Relaxed structures: Immm Na2PtO2(001) on F-43m CdTe(110)

2 cells of Na2PtO2(001) on 1 of CdTe(110), with [010] along [1-10]; the film is strained by +4.1% and +1.7% in the plane and −2.1% along its normal. The learned potential PET-MAD placed the film on the substrate, for up to three pairs of terminations. DFT then relaxed up to 6 Å on each side of the interface, with the rest of the substrate held and the rest of the film rigid, and the same atoms of each slab alone.

The interface (10 Cd, 16 Na, 16 O, 8 Pt and 10 Te atoms), relaxed in r2SCAN+rVV10:
60
Lattice="4.6152 0 0 0 6.5269 0 0 0 53.76" pbc="T T F"
Te 4.613 5.041 6.927
Cd 2.304 3.733 7.733
Cd 4.614 6.459 9.347
Te 2.305 1.579 9.475
Cd 2.308 3.264 11.737
Te 0 4.895 11.737
Cd 0 0 14.045
Te 2.308 1.632 14.045
Cd 2.308 3.264 16.353
Te 0 4.895 16.353
Cd 0 0 18.66
Te 2.308 1.632 18.66
Cd 2.308 3.264 20.968
Te 0 4.895 20.968
Cd 0 0 23.276
Te 2.308 1.632 23.276
Cd 2.305 3.412 25.429
Te 4.613 4.989 25.683
Te 2.303 1.731 27.672
Cd 4.611 0.259 27.955
Na 2.295 3.629 29.928
O 4.611 0.184 30.264
O 4.601 3.522 30.309
Na 2.305 0.359 30.361
Pt 0.004 1.883 31.535
Pt 0.005 5.106 31.566
O 0.024 0.247 32.84
O 0.017 3.473 32.839
Na 2.325 3.485 33.196
Na 2.33 0.224 33.274
Na 0.02 1.856 34.538
Na 0.02 5.124 34.532
O 2.328 1.861 34.905
O 2.328 5.117 34.904
Pt 2.325 0.226 36.181
Pt 2.325 3.489 36.181
O 2.323 1.857 37.466
O 2.323 5.12 37.466
Na 0.016 1.857 37.796
Na 0.016 5.121 37.796
Na 2.324 0.225 39.144
Na 2.324 3.489 39.144
O 0.017 0.224 39.475
O 0.017 3.487 39.475
Pt 0.018 1.858 40.759
Pt 0.018 5.121 40.759
O 0.015 0.225 42.043
O 0.015 3.489 42.043
Na 2.323 0.225 42.411
Na 2.323 3.489 42.411
Na 0.014 1.855 43.709
Na 0.014 5.118 43.709
O 2.322 1.859 44.12
O 2.322 5.123 44.12
Pt 2.332 0.229 45.407
Pt 2.332 3.492 45.407
O 2.346 1.86 46.664
O 2.346 5.124 46.664
Na 0.036 1.852 46.829
Na 0.036 5.115 46.829

The strained slab of Immm Na2PtO2(001) alone (16 Na, 16 O and 8 Pt atoms), relaxed in r2SCAN+rVV10:
40
Lattice="4.6152 0 0 0 6.5269 0 0 0 30.24" pbc="T T F"
Na 2.347 0.231 6.781
Na 2.346 3.494 6.777
O 0.04 0.237 6.929
O 0.039 3.501 6.929
Pt 0.03 1.869 8.194
Pt 0.03 5.132 8.194
O 0.02 0.237 9.484
O 0.019 3.5 9.484
Na 2.328 0.234 9.884
Na 2.327 3.496 9.882
Na 0.02 1.87 11.179
Na 0.02 5.132 11.177
O 2.328 1.866 11.553
O 2.328 5.129 11.553
Pt 2.325 0.234 12.829
Pt 2.325 3.497 12.829
O 2.322 1.865 14.114
O 2.322 5.128 14.114
Na 0.015 1.865 14.444
Na 0.015 5.129 14.444
Na 2.324 0.233 15.792
Na 2.324 3.496 15.792
O 0.017 0.232 16.123
O 0.017 3.495 16.123
Pt 0.018 1.865 17.407
Pt 0.018 5.129 17.407
O 0.015 0.233 18.691
O 0.015 3.497 18.691
Na 2.323 0.233 19.059
Na 2.323 3.497 19.059
Na 0.014 1.863 20.357
Na 0.014 5.126 20.357
O 2.322 1.867 20.768
O 2.322 5.13 20.768
Pt 2.331 0.236 22.056
Pt 2.331 3.5 22.056
O 2.345 1.868 23.312
O 2.345 5.132 23.312
Na 0.036 1.86 23.477
Na 0.036 5.123 23.477
